Relaxed structures: P63/mcm Zr5Si3(10-11) on P63/mmc Tm(0001)

2 cells of Zr5Si3(10-11) on 13 of Tm(0001), with [2-1-1-3] along [5-4-10]; the film is strained by +3.8% and −3.6% in the plane and +0.1% along its normal. The learned potential PET-MAD placed the film on the substrate, for up to three pairs of terminations. DFT then relaxed up to 6 Å on each side of the interface, with the rest of the substrate held and the rest of the film rigid, and the same atoms of each slab alone.

The interface (36 Si, 65 Tm and 60 Zr atoms), relaxed in r2SCAN+rVV10:
161
Lattice="-1.7739 9.2176 0 -14.1915 -6.1451 0 0 0 40.32" pbc="T T F"
Tm -12.417 -5.134 7.397
Tm -14.191 -2.062 7.397
Tm -10.643 -2.062 7.397
Tm -7.095 -2.062 7.397
Tm -12.417 1.011 7.397
Tm -8.869 1.011 7.397
Tm -5.321 1.011 7.397
Tm -1.773 1.011 7.397
Tm -10.643 4.083 7.397
Tm -7.095 4.083 7.397
Tm -3.547 4.083 7.397
Tm -5.321 7.156 7.397
Tm -1.773 7.156 7.397
Tm -14.191 -4.099 10.183
Tm -10.643 -4.099 10.183
Tm -12.417 -1.027 10.183
Tm -8.869 -1.027 10.183
Tm -5.321 -1.027 10.183
Tm -14.191 2.046 10.183
Tm -10.643 2.046 10.183
Tm -7.095 2.046 10.183
Tm -3.547 2.046 10.183
Tm -8.869 5.118 10.183
Tm -5.321 5.118 10.183
Tm -1.773 5.118 10.183
Tm -3.547 8.191 10.183
Tm -12.418 -5.121 13.082
Tm -14.192 -2.048 13.082
Tm -10.644 -2.048 13.082
Tm -7.096 -2.048 13.082
Tm -12.418 1.024 13.082
Tm -8.87 1.024 13.082
Tm -5.322 1.024 13.082
Tm -1.774 1.024 13.082
Tm -10.644 4.097 13.082
Tm -7.096 4.097 13.082
Tm -3.548 4.097 13.082
Tm -5.322 7.169 13.082
Tm -1.774 7.169 13.082
Tm -12.312 -1.199 15.629
Tm -14.297 -4.225 15.705
Tm -10.534 2.029 15.745
Tm -14.135 2.097 15.692
Tm -3.606 2.129 15.746
Tm -3.575 8.267 15.731
Tm -5.232 5.2 15.809
Tm -8.869 -1.091 15.886
Tm -7.082 2.039 15.872
Tm -8.849 5.16 15.871
Tm -10.721 -4.201 16.074
Tm -5.298 -0.939 16.143
Tm -1.651 5.155 16.161
Tm -12.432 0.785 17.989
Tm -13.501 -2.867 18.41
Tm -7.077 4.231 18.523
Tm -1.696 8.075 18.524
Tm -4.877 7.285 18.604
Tm -10.544 -1.992 18.685
Tm -8.87 0.833 18.698
Tm -2.134 1.697 18.689
Tm -10.379 3.945 18.77
Tm -7.306 -2.175 18.861
Tm -5.407 1.315 19.666
Tm -2.487 5.018 19.699
Tm -13.406 3.274 19.801
Si -11.042 1.684 20.512
Zr -13.127 -0.488 20.584
Zr -5.068 -1.975 20.713
Si -3.046 0.062 20.757
Si -8.531 5.022 20.921
Si -14.748 -2.759 20.978
Zr -5.518 4.544 21.146
Zr -11.79 -3.174 21.213
Zr -0.34 0.66 21.233
Zr -8.298 2.307 21.225
Si -7.313 -0.287 21.271
Si -15.268 1.199 21.338
Zr -10.061 -0.518 22.052
Zr -3.011 2.611 22.104
Zr -10.996 4.232 22.11
Zr -3.827 7.09 22.157
Zr -12.733 1.361 22.744
Si -5.733 2.379 22.675
Si -13.726 3.905 22.73
Zr -4.809 -0.195 22.829
Zr -7.402 -2.34 23.088
Zr -1.139 5.299 23.126
Si -12.501 -1.328 23.206
Si -6.296 6.326 23.235
Zr -14.111 -3.754 23.506
Zr -7.89 3.973 23.463
Si -2.037 0.425 23.56
Si -10.012 2.016 23.564
Zr -7.624 0.812 24.114
Zr -15.604 2.326 24.135
Zr -10.794 -3.082 24.298
Zr -4.578 4.583 24.309
Si -10.151 4.966 24.843
Si -2.167 3.422 24.852
Zr -4.297 1.461 24.958
Zr -12.277 2.988 24.95
Si -5.908 -0.888 25.322
Zr -11.015 0.089 25.273
Si -13.859 0.639 25.293
Zr -4.834 7.77 25.299
Zr -13.662 -2.091 25.692
Zr -7.457 5.592 25.682
Si -12.682 -4.667 25.773
Si -6.487 3.015 25.761
Zr -8.325 -1.734 26.405
Zr -1.208 1.246 26.396
Zr -9.19 2.783 26.396
Zr -2.116 5.948 26.405
Si -11.056 -1.992 26.996
Si -4.848 5.69 26.996
Zr -3.866 3.125 27.118
Zr -11.849 4.661 27.118
Si -3.667 0.393 27.475
Zr -6.491 0.977 27.507
Si -11.649 1.93 27.475
Zr -14.474 2.513 27.507
Zr -5.236 -1.954 27.845
Zr -13.219 -0.418 27.845
Si -1.155 3.787 27.949
Si -9.138 5.324 27.949
Zr -12.919 -3.519 28.518
Zr -6.71 4.163 28.518
Zr -9.906 0.231 28.604
Zr -3.697 7.912 28.604
Zr -9.625 -2.848 29.283
Si -7.504 -0.934 29.251
Si -15.487 0.602 29.251
Zr -3.416 4.833 29.283
Zr -2.197 1.859 29.599
Zr -10.18 3.396 29.599
Si -4.981 2.469 29.678
Si -12.963 4.005 29.678
Zr -4.775 -0.263 29.97
Zr -12.757 1.273 29.97
Si -11.774 -1.302 30.124
Si -5.566 6.379 30.124
Zr -7.476 1.64 30.619
Zr -15.459 3.176 30.619
Zr -14.52 -1.621 30.74
Zr -8.311 6.06 30.74
Si -2.264 -0.21 31.35
Si -10.246 1.327 31.35
Zr -9.166 -1.159 31.637
Zr -2.957 6.522 31.637
Zr -11.866 -3.395 31.721
Zr -5.658 4.287 31.721
Si -2.833 3.702 31.776
Si -10.816 5.238 31.776
Si -6.498 -0.52 32.136
Si -14.481 1.016 32.136
Zr -4.411 1.404 32.216
Zr -12.393 2.941 32.216
Zr -4.199 -1.795 32.637
Zr -12.181 -0.258 32.637
Zr -1.032 1.914 32.57
Zr -9.015 3.45 32.57

The strained slab of P63/mcm Zr5Si3(10-11) alone (36 Si and 60 Zr atoms), relaxed in r2SCAN+rVV10:
96
Lattice="-1.7739 9.2176 0 -14.1915 -6.1451 0 0 0 25.6" pbc="T T F"
Zr -5.179 -1.987 6.784
Zr -13.162 -0.451 6.784
Si -2.816 0.099 7.066
Si -10.799 1.635 7.066
Si -14.596 -2.75 7.158
Si -8.388 4.931 7.158
Zr -11.903 -3.137 7.302
Zr -0.224 0.601 7.335
Zr -8.207 2.137 7.335
Zr -5.694 4.544 7.302
Si -7.314 -0.37 7.654
Si -15.296 1.167 7.654
Zr -10.008 -0.656 8.3
Zr -2.905 2.631 8.292
Zr -10.888 4.167 8.292
Zr -3.799 7.026 8.3
Zr -4.787 -0.176 8.855
Zr -12.769 1.36 8.855
Si -5.683 2.415 8.88
Si -13.666 3.952 8.88
Zr -7.317 -2.445 9.276
Si -12.491 -1.364 9.333
Zr -1.109 5.236 9.276
Si -6.282 6.317 9.333
Si -2.015 0.358 9.575
Si -9.997 1.894 9.575
Zr -14.095 -3.814 9.676
Zr -7.886 3.867 9.676
Zr -7.597 0.785 10.313
Zr -15.58 2.321 10.313
Zr -10.751 -3.104 10.431
Zr -4.542 4.578 10.431
Si -2.132 3.402 11.021
Si -10.115 4.938 11.021
Zr -4.226 1.419 11.067
Zr -12.209 2.956 11.067
Si -5.83 -0.926 11.441
Zr -10.971 0.063 11.432
Si -13.812 0.611 11.441
Zr -4.762 7.744 11.431
Zr -13.605 -2.121 11.843
Zr -7.396 5.561 11.843
Si -12.625 -4.696 11.908
Si -6.417 2.985 11.908
Zr -1.158 1.219 12.542
Zr -9.141 2.755 12.542
Zr -8.275 -1.761 12.55
Zr -2.067 5.92 12.55
Si -11.007 -2.019 13.141
Si -4.798 5.662 13.141
Zr -3.817 3.097 13.263
Zr -11.8 4.633 13.263
Si -3.617 0.366 13.62
Si -11.6 1.902 13.62
Zr -6.441 0.949 13.653
Zr -14.424 2.485 13.653
Zr -5.187 -1.982 13.991
Zr -13.169 -0.446 13.991
Si -1.106 3.76 14.095
Si -9.089 5.296 14.095
Zr -12.869 -3.546 14.663
Zr -6.661 4.135 14.663
Zr -9.856 0.203 14.75
Zr -3.647 7.884 14.75
Zr -9.576 -2.876 15.428
Si -7.455 -0.962 15.397
Si -15.437 0.575 15.397
Zr -3.367 4.805 15.428
Zr -2.148 1.831 15.744
Zr -10.131 3.368 15.744
Si -4.931 2.441 15.823
Si -12.914 3.977 15.823
Zr -4.725 -0.291 16.116
Zr -12.708 1.245 16.116
Si -11.725 -1.33 16.27
Si -5.516 6.351 16.27
Zr -7.427 1.612 16.764
Zr -15.409 3.149 16.764
Zr -14.47 -1.649 16.885
Zr -8.262 6.032 16.885
Si -2.214 -0.237 17.496
Si -10.197 1.299 17.496
Zr -9.116 -1.187 17.782
Zr -2.907 6.495 17.782
Zr -11.817 -3.422 17.866
Si -2.783 3.674 17.922
Zr -5.608 4.259 17.866
Si -10.766 5.21 17.922
Si -6.449 -0.548 18.282
Si -14.432 0.988 18.282
Zr -4.361 1.377 18.361
Zr -12.344 2.913 18.361
Zr -0.983 1.886 18.715
Zr -8.965 3.423 18.715
Zr -12.132 -0.286 18.782
Zr -5.923 7.395 18.782

The interface (36 Si, 65 Tm and 60 Zr atoms), relaxed in r2SCAN+rVV10:
161
Lattice="-1.7739 9.2176 0 -14.1915 -6.1451 0 0 0 40.32" pbc="T T F"
Tm -12.417 -5.134 7.396
Tm -14.191 -2.062 7.396
Tm -10.643 -2.062 7.396
Tm -7.095 -2.062 7.396
Tm -12.417 1.011 7.396
Tm -8.869 1.011 7.396
Tm -5.321 1.011 7.396
Tm -1.773 1.011 7.396
Tm -10.643 4.083 7.396
Tm -7.095 4.083 7.396
Tm -3.547 4.083 7.396
Tm -5.321 7.156 7.396
Tm -1.773 7.156 7.396
Tm -14.191 -4.099 10.182
Tm -10.643 -4.099 10.182
Tm -12.417 -1.027 10.182
Tm -8.869 -1.027 10.182
Tm -5.321 -1.027 10.182
Tm -14.191 2.046 10.182
Tm -10.643 2.046 10.182
Tm -7.095 2.046 10.182
Tm -3.547 2.046 10.182
Tm -8.869 5.118 10.182
Tm -5.321 5.118 10.182
Tm -1.773 5.118 10.182
Tm -3.547 8.191 10.182
Tm -12.418 -5.121 13.081
Tm -14.192 -2.048 13.081
Tm -10.644 -2.048 13.081
Tm -7.096 -2.048 13.081
Tm -12.418 1.024 13.081
Tm -8.87 1.024 13.081
Tm -5.322 1.024 13.081
Tm -1.774 1.024 13.081
Tm -10.644 4.097 13.081
Tm -7.096 4.097 13.081
Tm -3.548 4.097 13.081
Tm -5.322 7.169 13.081
Tm -1.774 7.169 13.081
Tm -8.899 4.961 15.606
Tm -14.205 -4.063 15.737
Tm -5.232 -0.976 15.679
Tm -12.286 -1.052 15.82
Tm -7.176 2.063 15.834
Tm -1.836 5.187 15.803
Tm -10.574 -4.075 15.921
Tm -10.663 1.899 15.868
Tm -14.128 2.046 15.857
Tm -3.565 8.271 15.857
Tm -8.741 -1.131 15.989
Tm -3.666 2.209 15.993
Tm -5.407 5.244 15.98
Tm -6.489 -2.656 18.156
Tm -14.129 -1.817 18.274
Tm -5.692 0.707 18.424
Tm -10.357 3.856 18.463
Tm -1.793 7.571 18.505
Tm -12.571 -4.77 18.606
Tm -1.792 1.298 18.569
Tm -8.895 0.812 18.846
Tm -6.6 3.8 18.988
Tm -3.336 4.577 18.971
Tm -5.219 7.704 18.986
Tm -12.282 0.894 19.122
Tm -10.216 -2.461 19.225
Zr -7.133 -1.499 20.648
Zr -15.021 -0.219 20.697
Zr -4.125 2.054 20.757
Zr -12.312 3.622 20.828
Si -12.608 -1.457 20.892
Si -6.58 6.181 20.936
Zr -0.558 2.653 21.026
Zr -8.737 4.322 21.095
Si -2.207 0.281 21.343
Si -10.254 1.944 21.298
Zr -7.294 1.526 21.537
Zr -15.402 2.887 21.505
Zr -3.764 6.757 21.664
Zr -9.963 -0.73 21.759
Si -9.047 -3.322 21.856
Si -2.741 4.239 21.931
Zr -4.628 -0.504 22.543
Zr -11.727 -3.524 22.622
Zr -12.626 1.084 22.65
Zr -5.539 4.127 22.595
Si -7.352 -0.584 23.247
Si -15.34 0.864 23.241
Zr -14.335 -1.749 23.27
Zr -8.21 6.005 23.262
Si -14.153 -4.474 23.627
Zr -2.77 2.227 23.688
Si -7.954 3.288 23.662
Zr -10.79 3.848 23.678
Zr -9.525 0.947 23.966
Zr -3.332 8.53 23.959
Si -11.618 -1.042 24.132
Si -5.423 6.604 24.09
Zr -3.029 5.424 24.646
Zr -9.235 -2.202 24.68
Zr -6.178 1.567 24.754
Zr -14.182 3.065 24.751
Si -3.799 0.341 25.338
Zr -5.928 -1.59 25.443
Si -11.779 1.908 25.353
Zr -13.918 -0.062 25.451
Zr -12.677 -2.98 25.766
Si -1.309 3.743 25.821
Zr -6.482 4.714 25.768
Si -9.302 5.294 25.824
Zr -1.091 1.021 26.16
Zr -9.073 2.557 26.16
Si -8.094 -0.009 26.283
Si -1.885 7.673 26.283
Zr -10.825 -0.269 26.877
Zr -3.75 2.896 26.886
Zr -11.733 4.433 26.886
Zr -4.616 7.413 26.877
Si -12.691 -5.043 27.477
Si -6.482 2.638 27.477
Zr -5.501 0.073 27.599
Zr -13.483 1.609 27.599
Zr -8.108 -2.082 28.006
Si -13.271 -1.119 27.98
Zr -1.899 5.599 28.006
Si -7.062 6.563 27.98
Si -2.775 0.731 28.411
Si -10.757 2.268 28.411
Zr -0.667 2.68 28.359
Zr -8.65 4.216 28.359
Zr -8.351 1.068 28.99
Zr -2.142 8.749 28.99
Zr -11.503 -2.816 29.087
Zr -5.294 4.866 29.087
Zr -5.016 1.792 29.721
Zr -12.999 3.328 29.721
Si -9.099 -3.934 29.844
Si -2.89 3.747 29.844
Zr -3.784 -1.151 30.094
Si -6.593 -0.644 30.102
Zr -11.766 0.385 30.094
Si -14.575 0.892 30.102
Si -13.424 -4.461 30.543
Si -7.215 3.22 30.543
Zr -14.304 -1.849 30.565
Zr -8.095 5.832 30.565
Zr -9.063 -1.379 31.126
Zr -2.854 6.303 31.126
Zr -1.997 1.485 31.187
Zr -9.979 3.022 31.187
Si -11.76 -1.684 31.734
Si -5.551 5.998 31.734
Zr -10.929 -4.193 32.095
Zr -7.197 1.108 32.143
Zr -15.18 2.644 32.143
Zr -4.72 3.488 32.095
Si -4.499 0.714 32.204
Si -12.482 2.25 32.204
Si -2.099 4.026 32.354
Si -10.081 5.562 32.354
Zr -5.954 -1.585 32.611
Zr -13.937 -0.048 32.611

The strained slab of P63/mcm Zr5Si3(10-11) alone (36 Si and 60 Zr atoms), relaxed in r2SCAN+rVV10:
96
Lattice="-1.7739 9.2176 0 -14.1915 -6.1451 0 0 0 25.6" pbc="T T F"
Zr -7.004 -1.729 6.847
Zr -14.987 -0.193 6.847
Zr -4.048 2.171 6.922
Zr -12.031 3.707 6.922
Zr -0.526 2.732 7.22
Zr -8.509 4.268 7.22
Si -12.68 -1.437 7.313
Si -6.471 6.244 7.313
Si -2.143 0.434 7.627
Si -10.126 1.97 7.627
Zr -7.341 1.425 7.73
Zr -15.324 2.961 7.73
Zr -10.01 -0.848 7.82
Zr -3.801 6.833 7.82
Si -8.926 -3.358 8.058
Si -2.717 4.323 8.058
Zr -4.626 -0.385 8.706
Zr -12.608 1.151 8.706
Zr -11.687 -3.609 8.835
Zr -5.478 4.072 8.835
Si -7.358 -0.665 9.345
Si -15.341 0.871 9.345
Zr -14.391 -1.729 9.48
Zr -8.183 5.953 9.48
Si -14.177 -4.457 9.768
Si -7.968 3.224 9.768
Zr -2.773 2.289 9.853
Zr -10.756 3.825 9.853
Si -11.643 -1.048 10.218
Zr -9.529 0.86 10.16
Si -5.435 6.633 10.218
Zr -3.32 8.541 10.16
Zr -9.244 -2.216 10.83
Zr -3.035 5.465 10.83
Zr -6.214 1.54 10.936
Zr -14.197 3.077 10.936
Si -3.807 0.366 11.501
Si -11.789 1.902 11.501
Zr -5.935 -1.571 11.613
Zr -13.918 -0.035 11.613
Zr -12.674 -2.963 11.931
Zr -6.465 4.718 11.931
Si -1.314 3.77 12.009
Si -9.296 5.306 12.009
Zr -1.095 1.035 12.33
Zr -9.078 2.572 12.33
Si -8.098 0.006 12.452
Si -1.889 7.687 12.452
Zr -10.829 -0.255 13.047
Zr -4.62 7.427 13.047
Zr -3.755 2.911 13.056
Zr -11.737 4.447 13.056
Si -12.695 -5.029 13.647
Si -6.486 2.653 13.647
Zr -5.505 0.088 13.768
Zr -13.488 1.624 13.768
Si -13.275 -1.104 14.15
Si -7.067 6.577 14.15
Zr -8.112 -2.068 14.176
Zr -1.903 5.614 14.176
Zr -0.671 2.694 14.528
Zr -8.654 4.231 14.528
Si -2.779 0.746 14.581
Si -10.762 2.282 14.581
Zr -8.355 1.082 15.16
Zr -2.146 8.764 15.16
Zr -11.507 -2.801 15.256
Zr -5.299 4.88 15.256
Zr -5.02 1.806 15.89
Zr -13.003 3.342 15.89
Si -9.103 -3.92 16.014
Si -2.895 3.761 16.014
Zr -3.788 -1.137 16.263
Si -6.597 -0.63 16.271
Zr -11.771 0.4 16.263
Si -14.58 0.906 16.271
Si -13.428 -4.447 16.712
Zr -14.308 -1.835 16.735
Si -7.22 3.235 16.712
Zr -8.1 5.847 16.735
Zr -9.067 -1.364 17.296
Zr -2.858 6.317 17.296
Zr -2.001 1.5 17.356
Zr -9.984 3.036 17.356
Si -11.764 -1.669 17.903
Si -5.556 6.012 17.903
Zr -10.933 -4.179 18.265
Zr -7.202 1.122 18.313
Zr -15.184 2.658 18.313
Zr -4.724 3.502 18.265
Si -4.503 0.728 18.373
Si -12.486 2.264 18.373
Si -2.103 4.04 18.523
Si -10.085 5.576 18.523
Zr -5.958 -1.57 18.781
Zr -13.941 -0.034 18.781

The interface (36 Si, 65 Tm and 60 Zr atoms), relaxed in r2SCAN+rVV10:
161
Lattice="-1.7739 9.2176 0 -14.1915 -6.1451 0 0 0 40.32" pbc="T T F"
Tm -12.417 -5.134 7.26
Tm -14.191 -2.062 7.26
Tm -10.643 -2.062 7.26
Tm -7.095 -2.062 7.26
Tm -12.417 1.011 7.26
Tm -8.869 1.011 7.26
Tm -5.321 1.011 7.26
Tm -1.773 1.011 7.26
Tm -10.643 4.083 7.26
Tm -7.095 4.083 7.26
Tm -3.547 4.083 7.26
Tm -5.321 7.156 7.26
Tm -1.773 7.156 7.26
Tm -14.191 -4.099 10.046
Tm -10.643 -4.099 10.046
Tm -12.417 -1.027 10.046
Tm -8.869 -1.027 10.046
Tm -5.321 -1.027 10.046
Tm -14.191 2.046 10.046
Tm -10.643 2.046 10.046
Tm -7.095 2.046 10.046
Tm -3.547 2.046 10.046
Tm -8.869 5.118 10.046
Tm -5.321 5.118 10.046
Tm -1.773 5.118 10.046
Tm -3.547 8.191 10.046
Tm -12.418 -5.121 12.945
Tm -14.192 -2.048 12.945
Tm -10.644 -2.048 12.945
Tm -7.096 -2.048 12.945
Tm -12.418 1.024 12.945
Tm -8.87 1.024 12.945
Tm -5.322 1.024 12.945
Tm -1.774 1.024 12.945
Tm -10.644 4.097 12.945
Tm -7.096 4.097 12.945
Tm -3.548 4.097 12.945
Tm -5.322 7.169 12.945
Tm -1.774 7.169 12.945
Tm -14.281 -3.986 15.516
Tm -10.539 -4.051 15.603
Tm -5.323 -1.079 15.557
Tm -3.497 2.081 15.62
Tm -8.9 5.128 15.648
Tm -5.312 5.1 15.649
Tm -7.138 2.003 15.657
Tm -3.527 8.221 15.686
Tm -10.671 2.071 15.822
Tm -8.897 -0.978 15.879
Tm -1.835 5.193 15.879
Tm -12.42 -1.125 15.951
Tm -14.257 2.119 15.996
Tm -12.489 -4.194 18.003
Tm -5.155 0.924 18.063
Tm -7.131 4.132 18.143
Tm -1.626 0.95 18.341
Tm -5.413 7.299 18.337
Tm -6.9 -1.995 18.466
Tm -14.627 -1.909 18.731
Tm -12.349 0.906 18.681
Tm -8.795 1.13 18.834
Tm -10.724 4.234 18.813
Tm -3.735 4.022 18.899
Tm -10.104 -1.88 19.084
Tm -2.005 7.188 19.071
Zr -13.959 3.358 20.325
Zr -6.053 2.122 20.394
Si -14.469 -4.31 20.698
Si -8.445 3.347 20.724
Zr -12.498 -2.306 20.771
Zr -6.266 5.412 20.772
Si -10.857 -0.005 21.093
Si -4.543 7.66 21.061
Zr -5.664 -0.98 21.191
Zr -13.854 0.443 21.348
Zr -3.051 1.248 21.251
Si -10.293 -3.953 21.394
Zr -11.099 2.681 21.43
Si -4.167 3.688 21.732
Zr -1.346 3.997 22.23
Zr -9.347 5.568 22.187
Zr -8.378 0.765 22.277
Zr -2.157 8.52 22.271
Zr -12.822 -4.082 22.936
Si -5.651 1.051 22.908
Si -13.643 2.546 22.971
Zr -6.709 3.656 22.983
Zr -10.239 -1.917 23.243
Zr -4.028 5.824 23.299
Si -6.89 6.363 23.316
Si -13.087 -1.381 23.365
Zr -3.474 -0.5 23.606
Zr -11.479 0.991 23.659
Si -1.398 1.475 23.702
Si -9.385 2.978 23.724
Zr -3.793 2.608 24.344
Zr -11.761 4.158 24.331
Zr -6.823 -1.153 24.439
Zr -14.807 0.366 24.473
Si -9.236 -0.011 25.01
Si -3.022 7.695 25.023
Zr -13.327 -5.702 25.126
Zr -7.11 1.968 25.117
Zr -14.561 -2.799 25.439
Zr -8.364 4.9 25.421
Si -11.718 -3.36 25.467
Si -5.515 4.322 25.488
Zr -11.942 -0.637 25.837
Zr -5.734 7.044 25.837
Si -4.939 0.392 25.96
Si -12.922 1.929 25.96
Zr -9.283 -2.513 26.563
Zr -2.208 0.652 26.554
Zr -10.191 2.189 26.554
Zr -3.074 5.169 26.563
Si -6.551 -2.255 27.154
Si -14.534 -0.718 27.154
Zr -7.533 0.31 27.276
Zr -15.515 1.847 27.276
Si -13.962 -4.646 27.62
Si -7.754 3.036 27.62
Zr -4.916 2.457 27.669
Zr -12.899 3.993 27.669
Zr -12.378 -2.294 27.998
Zr -6.169 5.388 27.998
Si -10.25 -0.345 28.111
Si -4.041 7.336 28.111
Zr -4.682 -0.709 28.695
Zr -12.665 0.827 28.695
Zr -1.521 3.192 28.742
Zr -9.503 4.728 28.742
Si -10.122 -3.329 29.416
Zr -7.993 -1.407 29.418
Si -3.913 4.353 29.416
Zr -1.784 6.275 29.418
Zr -1.254 0.042 29.809
Si -6.43 0.978 29.824
Zr -9.237 1.578 29.809
Si -14.413 2.514 29.824
Zr -12.835 -3.99 30.108
Zr -6.626 3.691 30.108
Si -13.838 -1.428 30.263
Si -7.629 6.254 30.263
Zr -3.955 1.823 30.808
Zr -11.938 3.359 30.808
Zr -11.09 -1.136 30.883
Zr -4.881 6.545 30.883
Si -1.143 2.182 31.461
Si -9.126 3.719 31.461
Zr -8.446 -3.034 31.811
Zr -2.237 4.647 31.811
Zr -5.823 -0.874 31.853
Si -8.555 -0.285 31.88
Zr -13.806 0.663 31.853
Si -2.346 7.396 31.88
Zr -13.248 -5.634 32.349
Si -11.13 -3.737 32.29
Zr -7.039 2.047 32.349
Si -4.922 3.945 32.29
Zr -13.416 -2.421 32.785
Zr -7.207 5.26 32.785

The strained slab of P63/mcm Zr5Si3(10-11) alone (36 Si and 60 Zr atoms), relaxed in r2SCAN+rVV10:
96
Lattice="-1.7739 9.2176 0 -14.1915 -6.1451 0 0 0 25.6" pbc="T T F"
Zr -6.073 2.155 6.571
Zr -14.056 3.691 6.571
Zr -12.437 -2.352 6.967
Zr -6.228 5.33 6.967
Si -0.428 1.878 7.08
Si -8.411 3.414 7.08
Si -11.023 -0.035 7.449
Si -4.814 7.646 7.449
Zr -5.75 -0.96 7.498
Zr -13.733 0.576 7.498
Zr -3.094 1.189 7.561
Zr -11.077 2.725 7.561
Si -10.395 -4.019 7.898
Si -4.187 3.663 7.898
Zr -8.45 0.821 8.466
Zr -1.367 4.027 8.536
Zr -9.35 5.563 8.536
Zr -2.241 8.503 8.466
Si -5.68 1.132 9.088
Si -13.662 2.668 9.088
Zr -12.896 -3.987 9.239
Zr -6.687 3.694 9.239
Zr -10.262 -1.883 9.535
Si -13.069 -1.262 9.488
Zr -4.053 5.798 9.535
Si -6.86 6.42 9.488
Zr -3.541 -0.435 9.938
Zr -11.523 1.102 9.938
Si -1.406 1.491 9.921
Si -9.389 3.027 9.921
Zr -3.795 2.644 10.608
Zr -11.778 4.18 10.608
Zr -6.85 -1.124 10.655
Zr -14.833 0.413 10.655
Si -9.26 0.03 11.251
Si -3.051 7.711 11.251
Zr -13.352 -5.696 11.357
Zr -7.143 1.985 11.357
Si -11.754 -3.346 11.747
Zr -14.602 -2.767 11.683
Si -5.545 4.335 11.747
Zr -8.393 4.914 11.683
Zr -11.976 -0.616 12.083
Zr -5.768 7.066 12.083
Si -4.974 0.414 12.205
Si -12.956 1.95 12.205
Zr -9.317 -2.491 12.809
Zr -2.243 0.674 12.8
Zr -10.225 2.21 12.8
Zr -3.108 5.19 12.809
Si -6.585 -2.233 13.4
Si -14.568 -0.697 13.4
Zr -7.567 0.332 13.521
Zr -15.549 1.868 13.521
Si -13.997 -4.624 13.865
Zr -4.95 2.478 13.915
Si -7.788 3.057 13.865
Zr -12.933 4.015 13.915
Zr -12.412 -2.272 14.244
Zr -6.203 5.409 14.244
Si -10.284 -0.324 14.356
Si -4.075 7.357 14.356
Zr -4.717 -0.687 14.94
Zr -12.699 0.849 14.94
Zr -1.555 3.213 14.988
Zr -9.538 4.75 14.988
Si -10.156 -3.307 15.662
Zr -8.027 -1.385 15.663
Si -3.947 4.374 15.662
Zr -1.818 6.296 15.663
Zr -1.288 0.064 16.055
Si -6.465 0.999 16.07
Zr -9.271 1.6 16.055
Si -14.447 2.535 16.07
Zr -12.869 -3.968 16.354
Zr -6.66 3.713 16.354
Si -13.872 -1.406 16.508
Si -7.663 6.275 16.508
Zr -11.124 -1.114 17.128
Zr -3.99 1.844 17.054
Zr -11.972 3.38 17.054
Zr -4.915 6.567 17.128
Si -1.177 2.204 17.707
Si -9.16 3.74 17.707
Zr -8.48 -3.012 18.056
Zr -5.857 -0.852 18.098
Si -8.589 -0.264 18.126
Zr -13.84 0.684 18.098
Zr -2.272 4.669 18.056
Si -2.38 7.417 18.126
Si -11.165 -3.715 18.536
Si -4.956 3.966 18.536
Zr -13.282 -5.613 18.594
Zr -7.073 2.069 18.594
Zr -13.45 -2.4 19.03
Zr -7.241 5.282 19.03
